Relaxed structures: amorphous SiO2/HfO2 with an oxide layer of 75% Al and 25% U

Each slab has the added oxide between SiO2 below and HfO2 above. Learned potentials melted, quenched and relaxed it. DFT then relaxed only its middle, for up to 12 steps.

A slab (Al6Hf24O111Si24U2), relaxed in r2SCAN:
167
Lattice="10.5 0 0 0 10.5 0 0 0 29" pbc="T T F"
O 8.393 4.509 5.142
O 8.244 7.063 5.132
O 7.973 9.884 5.217
O 0.347 5.81 5.353
O 7.394 2.097 5.484
O 5.726 4.216 5.617
O 3.001 4.612 5.646
Si 9.213 5.822 5.668
O 9.852 1.128 5.82
Si 7.237 3.66 5.921
Si 8.248 0.815 5.993
Si 8.273 8.459 5.973
O 0.649 3.451 6.064
Si 1.443 4.853 6.157
O 4.195 2.248 6.253
Si 4.308 3.884 6.34
O 9.821 8.393 6.41
Si 0.405 1.994 6.7
O 1.873 1.411 6.951
O 1.326 9.439 7.22
Si 3.43 1.327 7.341
O 9.158 5.789 7.295
O 7.431 8.527 7.389
O 3.8 10.243 7.445
O 7.784 0.582 7.546
O 7.485 3.846 7.533
O 1.698 5.361 7.687
Si 0.031 8.687 7.813
O 4.382 4.26 7.944
O 3.086 7.684 8.007
O 10.147 2.132 8.096
Si 2.68 9.255 8.068
Si 8.338 4.94 8.391
Si 7.905 9.722 8.427
Si 1.965 6.646 8.626
O 0.535 7.417 8.683
O 3.798 1.893 8.813
O 9.495 9.501 8.757
O 7.539 6.192 9.19
Si 4.061 3.381 9.31
O 9.118 4.086 9.496
Si 9.723 2.574 9.572
O 6.987 9.086 9.595
O 2.361 9.649 9.654
O 5.202 7.146 9.921
Si 6.841 7.466 9.95
O 8.723 1.433 10.12
O 2.708 3.808 10.104
O 2.536 6.322 10.093
O 5.112 3.469 10.533
O 0.456 2.646 10.571
O 2.732 1.353 11.032
Si 1.948 2.751 11.1
Si 2.24 10.32 11.162
U 4.244 6.133 11.333
O 7.17 7.591 11.527
Si 8.221 1.258 11.673
O 7.113 2.445 11.723
O 6.156 5.26 11.689
O 7.718 10.224 11.837
Si 6.064 3.632 11.91
O 0.835 10.309 11.921
O 3.282 9.615 12.208
O 9.509 8.215 12.321
Si 7.994 8.715 12.379
O 10.226 5.324 12.491
O 1.985 3.203 12.627
O 3.561 5.14 12.614
O 1.88 7.44 12.566
Al 0.187 7.012 12.668
O 9.323 1.473 12.784
O 4.45 7.657 13.196
Si 2.968 8.415 13.255
Al 0.043 0.383 13.389
O 5.735 3.614 13.495
O 7.268 8.698 13.848
O 5.869 0.789 14.093
Si 10.047 5.022 14.068
Si 1.762 2.871 14.17
Al 5.816 7.852 14.302
O 0.938 1.5 14.446
O 8.558 4.607 14.544
O 0.019 6.574 14.529
O 10.194 9.667 14.604
O 0.608 3.943 14.701
O 2.534 8.697 14.8
O 3.047 2.841 15.105
Hf 6.694 4.313 15.059
O 6.065 6.297 15.069
O 8.627 1.467 15.444
U 6.904 0.326 15.456
Hf 0.328 8.223 15.692
O 5.362 8.754 15.744
O 6.418 2.598 16.065
Hf 10.23 2.238 16.35
Al 3.188 1.974 16.619
Hf 3.498 8.948 16.73
O 7.886 9.81 16.673
Al 5.764 6.665 16.809
O 3.965 0.399 16.883
O 1.534 1.601 17.13
O 9.987 3.994 17.114
O 9.639 7.798 17.137
O 6.311 4.977 17.184
O 4.128 7.014 17.319
O 1.568 8.494 17.278
O 4.072 3.045 17.723
O 6.894 7.473 17.944
Hf 6.118 2.967 18.008
O 6.297 0.791 18.098
O 9.829 1.697 18.275
Hf 7.27 9.385 18.618
O 3.784 9.046 18.777
Al 1.064 1.166 18.856
Hf 0.058 8.011 18.892
O 7.721 3.801 18.985
O 2.977 5.129 18.995
Hf 9.759 3.738 19.079
Hf 4.566 0.382 19.248
Hf 7.475 5.885 19.159
O 9.543 5.851 19.157
O 2.829 1.304 19.346
Hf 3.695 6.968 19.366
O 8.919 9.19 19.437
O 0.794 9.99 19.543
Hf 3.249 3.403 19.692
O 5.228 2.495 19.821
O 1.031 2.792 19.836
O 5.478 6.066 19.804
O 1.679 7.073 19.902
O 5.935 9.556 20.118
O 7.661 6.828 20.892
O 10.026 7.832 21.099
O 9.479 3.83 21.231
O 4.292 4.276 21.409
O 6.923 0.894 21.517
O 9.63 0.999 21.546
O 6.82 4.341 21.527
O 4.359 7.746 21.533
Hf 0.217 9.806 21.483
O 4.309 0.896 21.568
Hf 0.868 6.365 21.734
O 1.538 4.369 21.751
Hf 5.799 2.622 21.904
Hf 5.905 6.156 21.934
Hf 0.467 2.567 22.011
O 1.609 0.71 22.076
Hf 5.706 9.835 22.247
O 1.631 8.313 22.281
Hf 8.48 7.577 22.606
O 6.505 8.104 22.736
Hf 8.392 4.269 22.929
O 9.784 6.002 22.942
O 9.22 9.477 23.044
Hf 8.259 0.956 23.082
Hf 3.085 4.372 23.054
Hf 3.185 1.092 23.215
Hf 3.325 7.718 23.191
O 4.432 2.693 23.444
O 7.153 2.708 23.412
O 7.354 5.943 23.431
O 4.511 5.984 23.453
O 2.056 6.127 23.495
O 9.628 2.626 23.564
O 1.954 2.701 23.616
O 3.886 9.673 23.639
O 6.643 0.013 23.822

A slab (Al6Hf24O111Si24U2), relaxed in r2SCAN:
167
Lattice="10.5 0 0 0 10.5 0 0 0 29" pbc="T T F"
O 4.413 2.258 5.207
O 3.94 5.146 5.258
O 2.058 3.404 5.396
O 4.41 7.723 5.512
O 5.436 10.142 5.599
O 2.868 0.084 5.668
Si 3.628 3.621 5.741
O 1.858 6.798 5.667
O 9.622 7.086 5.715
O 0.536 1.276 5.905
O 7.02 7.79 5.873
Si 4.308 0.776 5.956
Si 3.434 6.524 5.993
O 0.703 9.109 6.086
O 10.113 3.799 6.237
Si 5.616 8.594 6.162
Si 0.883 2.815 6.325
O 7.891 5.193 6.346
Si 0.564 7.515 6.343
Si 1.424 10.497 6.405
Si 8.194 6.815 6.467
Si 8.693 3.921 7.01
O 8.135 2.381 7.058
O 3.928 3.719 7.33
O 4.317 1.161 7.548
O 3.536 6.479 7.603
O 1.507 2.741 7.842
O 5.439 8.671 7.779
O 0.491 7.145 7.94
O 1.609 0.13 8.026
O 8.406 7.182 8.047
O 6.822 0.281 8.076
Si 7.302 1.797 8.342
Si 4.563 2.6 8.285
O 6.127 2.892 8.382
O 8.848 4.271 8.571
Si 1.221 1.483 8.829
Si 6.03 9.64 8.93
Si 9.74 7.282 8.986
Si 3.569 6.926 9.131
O 10.134 1.432 9.243
O 3.209 8.53 9.319
O 5.02 6.414 9.684
O 4.13 2.394 9.819
O 7.785 1.839 9.87
O 10.136 8.552 9.942
O 7.187 8.888 9.887
Si 8.778 4.795 10.079
O 9.754 6.072 10.052
O 2.472 6.228 10.104
O 5.026 9.992 10.128
O 1.725 1.931 10.283
Si 9.256 2.021 10.492
O 7.29 5.247 10.486
Si 3.626 9.35 10.689
O 9.435 3.586 10.925
Si 3.156 1.851 10.996
Si 5.906 5.93 10.96
O 3.135 0.249 11.372
Si 10.19 8.205 11.548
Si 7.284 8.431 11.45
Si 2.357 6.789 11.632
O 6.158 7.322 11.777
O 3.316 8.147 11.778
O 9.236 1.223 11.886
O 5.139 4.829 11.855
O 8.681 7.714 11.863
O 0.841 7.178 11.981
O 3.308 2.897 12.216
O 10.426 9.495 12.511
O 7.305 9.71 12.49
O 2.752 5.546 12.569
Si 3.853 4.363 12.718
U 8.921 0.012 13.507
O 7.786 5.831 13.692
O 4.148 4.239 14.299
O 4.941 1.539 14.413
O 7.593 3.374 14.401
O 9.997 1.197 14.498
O 7.458 0.692 15.007
Al 6.44 2.179 14.988
O 2.491 6.549 15.179
O 9.835 6.472 15.221
O 1.811 1.832 15.303
U 7.835 5.158 15.354
Hf 3.614 2.455 15.489
O 9.195 9.297 15.628
O 6.035 6.06 15.661
Al 0.214 2.08 15.989
O 10.105 3.854 15.986
Hf 0.971 5.645 16.011
Hf 4.09 5.707 15.966
O 5.849 3.151 16.346
O 2.585 4.235 16.309
Al 8.35 0.12 16.433
Al 9.601 7.78 16.428
O 9.161 1.533 17.075
O 8.289 6.91 17.226
O 0.699 7.432 17.272
O 3.728 2.037 17.519
O 3.801 7.135 17.456
O 7.735 4.399 17.705
O 7.367 10.064 17.748
O 1.094 10.156 17.685
O 0.859 2.429 17.801
O 4.472 4.689 17.899
O 4.396 9.803 17.931
O 0.804 4.985 18.023
Hf 2.54 8.849 18.033
Hf 9.624 3.646 18.133
Al 6.051 3.719 18.06
Hf 2.527 3.602 18.322
Al 5.985 9.191 18.431
O 6.127 2.192 19.001
O 6.074 7.553 19.033
Hf 0.78 0.873 19.232
Hf 4.259 1.026 19.227
Hf 7.834 6.346 19.15
Hf 7.899 0.946 19.349
Hf 4.341 6.249 19.271
Hf 0.58 6.564 19.379
O 2.38 7.557 19.518
O 9.375 2.322 19.559
O 9.416 7.528 19.55
O 2.572 2.183 19.727
O 6.107 5.028 19.686
O 9.473 5.007 19.695
O 2.575 10.181 19.717
O 2.69 5.002 19.781
O 6.047 10.274 19.833
O 9.55 10.31 19.754
O 0.797 0.905 21.408
O 4.299 0.903 21.406
O 7.799 0.902 21.406
O 0.798 6.155 21.416
O 4.297 6.154 21.41
O 7.803 6.152 21.413
O 0.8 3.63 21.608
O 4.299 3.629 21.607
O 7.802 3.627 21.606
O 0.8 8.878 21.605
O 4.301 8.877 21.603
O 7.804 8.876 21.605
Hf 2.55 4.744 21.899
Hf 6.051 4.741 21.897
Hf 9.55 4.743 21.9
Hf 2.55 9.992 21.891
Hf 6.053 9.99 21.89
Hf 9.552 9.992 21.892
Hf 0.799 2.156 22.994
Hf 4.299 2.153 22.992
Hf 7.8 2.153 22.992
Hf 0.8 7.408 22.998
Hf 4.301 7.406 22.994
Hf 7.802 7.405 22.996
O 2.552 0.861 23.362
O 6.05 0.861 23.36
O 9.547 0.86 23.365
O 2.549 3.302 23.422
O 6.05 3.302 23.42
O 9.55 3.301 23.422
O 2.556 6.112 23.37
O 6.048 6.113 23.365
O 9.548 6.11 23.374
O 2.55 8.554 23.418
O 6.052 8.554 23.417
O 9.553 8.552 23.421

A slab (Al6Hf24O111Si24U2), relaxed in r2SCAN:
167
Lattice="10.5 0 0 0 10.5 0 0 0 29" pbc="T T F"
O 0.461 9.756 5.221
O 0.655 1.933 5.327
O 9.621 7.134 5.416
O 3.019 0.403 5.654
O 9.746 4.379 5.72
Si 1.363 0.512 5.83
Si 9.87 8.713 5.915
O 8.379 9.39 5.905
Si 10.28 2.947 6.311
O 5.738 10.232 6.334
Si 9.252 5.818 6.364
Si 4.124 10.233 6.711
O 8.962 2.128 6.849
O 7.651 5.815 6.77
O 4.944 6.432 6.848
O 3.642 8.702 6.772
Si 7.14 9.61 6.962
O 2.16 6.698 7.311
O 1.25 0.537 7.447
O 0.056 8.493 7.368
Si 3.674 7.267 7.483
O 0.745 3.134 7.627
Si 6.43 6.566 7.562
O 6.796 8.162 7.625
O 10.139 5.967 7.72
Si 0.728 7.141 7.963
O 7.773 0.113 8.075
O 4.055 0.388 8.205
Si 8.644 1.46 8.301
Si 0.999 1.764 8.483
O 10.046 1.377 9.146
O 7.572 2.35 9.132
O 6.143 5.999 9.084
O 3.961 7.389 9.078
O 2.301 1.884 9.442
Si 3.74 1.109 9.61
O 0.55 7.372 9.576
O 5.016 2.062 9.957
Si 5.208 6.95 10.056
O 8.527 8.512 10.15
Si 6.6 1.788 10.305
O 6.797 0.186 10.474
Si 10.009 8.032 10.63
O 6.017 8.207 10.675
O 3.606 0.027 10.803
Si 7.27 9.218 10.966
O 0.234 9.403 11.112
O 4.525 6.184 11.321
O 2.812 8.135 11.475
O 7.129 2.595 11.613
O 1.974 5.48 11.577
Si 3.065 6.6 11.934
O 9.788 7.047 11.946
Si 3.276 9.575 12.047
O 2.067 2.455 12.404
O 7.699 9.427 12.5
Si 0.417 9.953 12.596
Al 1.89 4.185 12.7
O 5.083 1.824 12.9
O 2.011 10.183 12.894
O 10.204 0.825 12.953
Si 6.459 2.628 13.077
O 4.485 9.469 13.113
Al 3.537 2.325 13.328
O 3.566 4.172 13.543
Si 9.814 7.357 13.543
O 6.188 4.181 13.553
O 2.956 6.718 13.573
O 10.402 8.858 13.685
O 0.607 3.85 13.866
Hf 0.85 1.801 14.22
O 7.351 1.945 14.222
Al 7.843 9.311 14.202
O 8.357 7.544 14.294
O 0.126 6.328 14.449
Si 4.885 4.394 14.531
Si 4.825 9.45 14.715
O 2.802 1.846 14.815
O 6.287 8.681 14.867
O 5.057 5.873 15.194
O 9.609 2.477 15.294
O 3.827 8.405 15.445
O 4.831 0.328 15.455
Si 8.215 1.594 15.533
Hf 10.138 4.554 15.514
Hf 6.852 6.694 15.542
U 2.384 6.987 15.541
O 8.397 10.445 15.453
O 4.812 3.268 15.627
O 0.909 0.405 15.756
O 8.23 5.237 15.853
O 1.52 5.065 16.124
Al 4.069 1.765 16.187
O 1.317 8.367 16.167
O 7.642 1.783 17.035
O 2.6 1.61 17.416
O 6.949 6.971 17.446
O 10.069 3.957 17.558
O 2.793 6.765 17.623
U 1.267 10.425 17.632
O 5.066 1.625 17.712
O 9.91 9.171 17.664
O 10.037 1.158 17.822
O 10.056 6.379 17.829
O 3.268 9.608 17.914
O 6.415 9.658 17.947
O 6.335 4.368 18
Hf 8.309 10.392 17.967
O 3.24 4.251 18.133
Hf 8.264 5.153 18.087
Hf 1.355 5.116 18.218
Al 4.844 10.364 18.453
Al 4.79 4.851 18.703
Hf 6.449 2.495 19.102
Hf 10.023 7.795 19.24
Hf 3.109 2.462 19.27
Hf 10.017 2.513 19.273
Hf 3.068 7.929 19.305
Hf 6.553 7.928 19.292
O 1.271 8.912 19.324
O 8.297 3.608 19.391
O 1.242 3.579 19.513
O 8.299 8.92 19.51
O 1.343 1.066 19.647
O 8.129 1.1 19.629
O 4.795 6.373 19.566
O 8.19 6.377 19.699
O 4.813 8.889 19.651
O 4.661 0.978 19.842
O 1.329 6.417 19.76
O 4.848 3.518 19.852
O 3.009 2.238 21.378
O 6.51 2.239 21.378
O 10.012 2.236 21.381
O 3.012 7.488 21.376
O 6.514 7.489 21.375
O 10.014 7.489 21.374
O 3.012 4.961 21.573
O 6.509 4.961 21.573
O 10.008 4.961 21.575
O 3.011 10.211 21.571
O 6.513 10.213 21.572
O 10.011 10.21 21.574
Hf 1.261 0.825 21.862
Hf 4.762 0.826 21.86
Hf 8.263 0.826 21.863
Hf 1.26 6.075 21.858
Hf 4.761 6.077 21.859
Hf 8.259 6.075 21.861
Hf 3.01 3.488 22.963
Hf 6.508 3.489 22.963
Hf 10.01 3.489 22.964
Hf 3.011 8.739 22.96
Hf 6.512 8.74 22.96
Hf 10.011 8.736 22.962
O 1.261 2.193 23.335
O 4.76 2.192 23.333
O 8.262 2.194 23.335
O 1.26 7.443 23.329
O 4.763 7.445 23.331
O 8.261 7.444 23.331
O 1.26 4.635 23.386
O 4.76 4.635 23.387
O 8.257 4.635 23.389
O 1.262 9.884 23.388
O 4.76 9.885 23.385
O 8.26 9.886 23.39

A slab (Al6Hf24O111Si24U2), relaxed in r2SCAN:
167
Lattice="10.5 0 0 0 10.5 0 0 0 29" pbc="T T F"
O 3.448 8.718 5.16
O 0.634 7.739 5.314
O 6.03 9.548 5.289
O 8.596 8.468 5.648
O 4.009 0.845 5.756
O 7.993 0.663 5.921
Si 2.166 7.961 5.885
Si 4.506 9.771 5.871
O 9.42 3.087 6.039
O 9.349 5.873 6.131
O 2.666 6.396 6.112
Si 7.485 9.611 6.062
O 3.148 3.468 6.223
Si 9.773 7.464 6.204
O 10.472 0.589 6.305
Si 9.185 1.55 6.599
Si 3.411 1.947 6.818
Si 9.834 4.478 6.845
Si 2.521 4.906 6.82
O 0.948 4.583 6.994
O 1.863 9.152 7
Si 1.078 0.036 7.361
O 2.069 1.305 7.477
O 4.611 9.432 7.468
O 7.209 9.273 7.625
O 10.144 7.732 7.781
O 4.399 2.02 8.116
O 8.902 1.745 8.199
O 3.348 5.159 8.177
O 9.188 4.302 8.333
Si 5.838 8.989 8.423
O 0.243 10.16 8.701
O 5.655 7.423 8.812
Si 9.1 2.971 9.233
Si 10.462 8.57 9.161
Si 4.006 1.951 9.658
Si 3.23 4.873 9.774
O 6.033 9.881 9.785
O 3.221 0.556 9.934
O 1.058 7.607 9.874
O 10.467 2.733 10.062
O 3.295 3.303 10.099
O 3.744 8.432 10.249
O 7.896 3.028 10.31
Si 4.893 7.268 10.271
O 4.428 5.744 10.432
O 9.389 8.592 10.404
O 5.383 1.842 10.475
O 1.883 5.315 10.484
Si 5.91 0.42 10.999
O 9.779 0.407 11.038
Si 3.331 9.825 10.972
Si 1.041 6.525 11.114
Si 10.477 1.831 11.406
O 10.175 5.75 11.574
O 5.702 7.678 11.598
O 7.223 0.853 11.807
Si 7.716 2.443 11.813
Si 9.296 9.536 11.754
O 2.014 9.666 11.779
O 7.709 6.17 12.012
O 4.675 10.351 12.008
O 1.4 1.892 12.069
O 7.858 8.936 12.306
O 9.253 2.326 12.438
O 1.568 7.183 12.472
Si 7.029 7.545 12.498
O 6.639 3.261 12.637
Si 9.115 5.872 12.776
O 10.177 9.704 13.195
Al 2.188 1.83 13.608
O 3.875 2.44 13.559
Hf 1.671 8.824 13.581
O 8.959 4.57 13.733
O 9.279 7.123 13.748
Al 4.476 0.533 13.948
Al 5.533 3.046 13.951
O 6.484 7.335 14.044
O 2.753 0.161 14.068
O 3.282 7.923 14.43
Hf 9.761 0.979 14.711
O 5.77 1.507 14.727
O 0.856 2.033 14.693
Al 4.991 8.04 14.708
O 8.234 2.228 14.834
O 5.327 9.71 14.817
Si 8.166 3.819 14.919
O 6.539 4.322 14.98
Al 9.374 8.218 15.079
O 8.45 9.771 15.186
O 2.475 5.331 15.345
O 0.65 8.234 15.336
Hf 6.796 0.204 16.01
Hf 6.825 6.128 16.09
O 5.012 6.938 16.066
O 8.701 4.438 16.332
U 2.587 6.797 16.338
O 8.558 7.294 16.454
O 9.672 1.02 16.654
O 6.716 1.679 17.343
O 6.364 9.396 17.436
O 2.52 8.254 17.463
O 6.271 5.477 17.819
O 0.717 5.938 17.778
O 3.433 5.589 18.038
U 10.031 4.065 18.134
O 0.944 2.474 18.206
O 0.051 9.338 18.244
Hf 9.722 7.51 18.266
Hf 9.781 0.755 18.569
O 4.386 2.558 18.605
Al 4.371 4.3 18.849
O 8.828 5.538 18.826
O 8.74 2.757 18.872
Hf 6.419 2.092 19.184
O 3.02 0.261 19.299
O 8.057 0.275 19.337
O 8.089 7.852 19.294
Hf 6.607 9.333 19.386
Hf 1.852 9.218 19.525
Hf 2.414 2.103 19.615
Hf 2.02 5.944 19.633
Hf 6.962 6.058 19.601
O 5.861 4.19 19.934
O 5.593 0.503 20.025
O 2.993 4.12 19.997
O 0.36 4.311 19.953
O 0.391 7.412 19.965
O 5.702 7.535 20
O 2.936 7.621 19.963
O 0.631 0.63 20.07
O 1.64 2.319 21.663
O 6.89 2.308 21.664
O 1.642 5.807 21.657
O 6.892 5.811 21.661
O 1.642 9.31 21.662
O 6.893 9.305 21.663
O 4.365 2.308 21.856
O 9.613 2.313 21.854
O 4.367 5.808 21.854
O 9.616 5.811 21.851
O 4.366 9.307 21.854
O 9.618 9.313 21.856
Hf 0.231 0.564 22.146
Hf 5.481 0.557 22.147
Hf 0.233 4.062 22.144
Hf 5.482 4.059 22.146
Hf 0.233 7.559 22.141
Hf 5.485 7.557 22.147
Hf 2.896 2.31 23.245
Hf 8.147 2.31 23.247
Hf 2.897 5.807 23.242
Hf 8.15 5.808 23.244
Hf 2.898 9.307 23.244
Hf 8.148 9.308 23.245
O 1.604 0.565 23.616
O 6.853 0.559 23.617
O 1.605 4.065 23.619
O 6.856 4.062 23.617
O 1.606 7.559 23.613
O 6.857 7.56 23.62
O 4.044 0.556 23.669
O 9.294 0.561 23.672
O 4.047 4.058 23.67
O 9.297 4.06 23.669
O 4.046 7.557 23.67
O 9.298 7.558 23.666

A slab (Al6Hf24O111Si24U2), relaxed in r2SCAN:
167
Lattice="10.5 0 0 0 10.5 0 0 0 29" pbc="T T F"
O 6.463 9.793 5.34
O 0.962 0.732 5.393
O 8.982 10.395 5.401
O 3.79 0.089 5.621
O 9.45 2.54 5.641
O 8.366 7.775 5.578
O 7.145 3.904 5.721
Si 7.912 9.303 5.919
Si 9.97 1.032 6.001
O 9.337 5.275 5.951
O 4.889 5.607 6.024
O 4.597 8.189 6.068
Si 5.062 9.721 6.178
Si 2.286 0.317 6.257
O 4.737 3.018 6.264
Si 8.681 3.822 6.288
Si 5.747 4.28 6.455
Si 9.066 6.73 6.632
Si 4.341 6.861 6.929
O 0.046 7.358 6.963
O 1.889 9.407 6.969
O 2.49 1.681 7.131
O 2.732 6.909 7.274
Si 3.699 2.698 7.454
Si 1.471 7.931 7.526
O 9.979 0.842 7.617
O 7.829 9.237 7.553
O 5.452 10.163 7.717
O 8.748 3.639 7.908
O 8.011 6.479 7.892
O 3.157 4.156 7.994
O 6.177 4.528 8.006
O 5.326 6.929 8.238
O 0.675 4.201 8.633
Si 6.609 5.971 8.613
Si 6.807 9.943 8.607
O 4.516 2.015 8.672
O 1.115 8.092 9.054
O 7.848 0.609 9.176
Si 9.503 0.683 9.164
Si 9.705 3.571 9.198
Si 2.213 4.435 9.309
O 10 2.089 9.792
O 6.419 9.153 9.966
O 10.234 10.005 10.045
O 2.293 5.835 10.135
Si 4.422 2.612 10.188
O 6.741 5.84 10.192
O 2.979 3.388 10.337
O 8.662 4.142 10.335
O 5.861 3.345 10.408
Si 0.427 8.552 10.412
Si 7.099 4.364 10.772
O 9.746 7.613 11.037
O 4.29 1.494 11.377
O 1.72 8.214 11.406
Si 2.116 6.594 11.607
Si 6.539 9.355 11.562
O 6.543 0.439 12.088
O 5.162 8.784 12.242
O 6.997 4.424 12.338
O 0.765 5.992 12.277
O 7.843 8.819 12.296
Si 9.89 6.834 12.483
Si 5.257 1.254 12.636
O 3.286 6.286 12.657
O 8.87 5.773 13.075
O 5.632 2.552 13.454
Si 6.455 3.923 13.727
O 9.929 7.926 13.757
Si 4.948 9.115 13.812
O 10.088 0.083 13.927
O 4.529 0.319 13.851
Hf 8.282 9.495 14.135
O 0.229 3.943 14.323
Al 9.183 4.704 14.4
Al 3.179 5.987 14.374
O 5.58 4.955 14.507
O 3.665 8.49 14.491
O 7.801 3.587 14.633
O 6.338 9.045 14.62
O 7.873 0.847 15.141
O 3.225 4.256 15.06
O 1.604 6.361 15.114
O 2.404 1.604 15.517
U 0.524 0.268 15.639
Al 4.051 0.923 15.61
Hf 0.046 7.322 15.643
Hf 1.477 3.541 15.674
O 4.168 6.448 15.836
O 10.373 1.982 15.903
O 9.276 5.746 15.891
O 1.426 9.026 15.916
O 9.111 8.965 15.932
O 5.46 1.821 16.127
Al 4.719 4.755 16.064
U 7.409 2.196 16.524
Hf 3.567 8.255 16.534
O 3.963 10.176 16.817
O 6.16 4.106 16.986
O 8.666 3.48 17.339
O 0.857 4.128 17.512
O 10.127 0.074 17.625
O 7.368 0.12 17.695
O 3.88 4.507 17.772
O 7.699 7.226 17.824
O 10.229 7.388 17.782
Hf 8.831 5.471 17.945
O 2.358 7.334 17.866
Hf 8.611 9.037 17.999
O 4.809 7.417 18.081
Al 3.483 6.069 18.559
O 6.82 2.275 18.8
Hf 5.578 3.868 18.906
O 1.99 1.726 19.047
O 7.129 5.24 19.156
Hf 6.295 7.151 19.313
Hf 1.029 7.587 19.319
Hf 6.262 0.384 19.414
Hf 0.387 0.526 19.355
Hf 1.093 3.864 19.406
O 1.883 9.596 19.359
Al 3.229 0.454 19.506
O 9.985 5.452 19.627
O 2.002 5.704 19.605
O 7.103 9.02 19.561
O 4.536 1.895 19.711
O 9.868 9.129 19.74
O 4.562 9.757 19.659
O 10.111 2.335 19.793
O 4.731 5.671 19.83
O 3.021 0.436 21.374
O 8.274 0.442 21.36
O 3.022 3.926 21.381
O 8.274 3.938 21.36
O 3.024 7.424 21.374
O 8.276 7.436 21.358
O 0.299 0.438 21.57
O 5.544 0.438 21.558
O 0.299 3.936 21.573
O 5.546 3.936 21.563
O 0.302 7.438 21.565
O 5.548 7.434 21.554
Hf 9.685 5.688 21.848
Hf 9.686 9.188 21.849
Hf 4.427 2.186 21.86
Hf 9.683 2.188 21.852
Hf 4.429 5.684 21.859
Hf 4.431 9.184 21.851
Hf 7.015 0.438 22.943
Hf 7.018 3.938 22.945
Hf 7.017 7.437 22.94
Hf 1.766 0.434 22.961
Hf 1.764 3.933 22.965
Hf 1.766 7.433 22.959
O 3.058 2.178 23.338
O 8.305 2.192 23.317
O 3.057 5.683 23.333
O 8.306 5.692 23.312
O 3.058 9.179 23.322
O 8.305 9.188 23.31
O 0.614 2.185 23.389
O 5.866 2.188 23.379
O 0.614 5.688 23.385
O 5.867 5.691 23.379
O 0.615 9.186 23.386
O 5.866 9.188 23.373
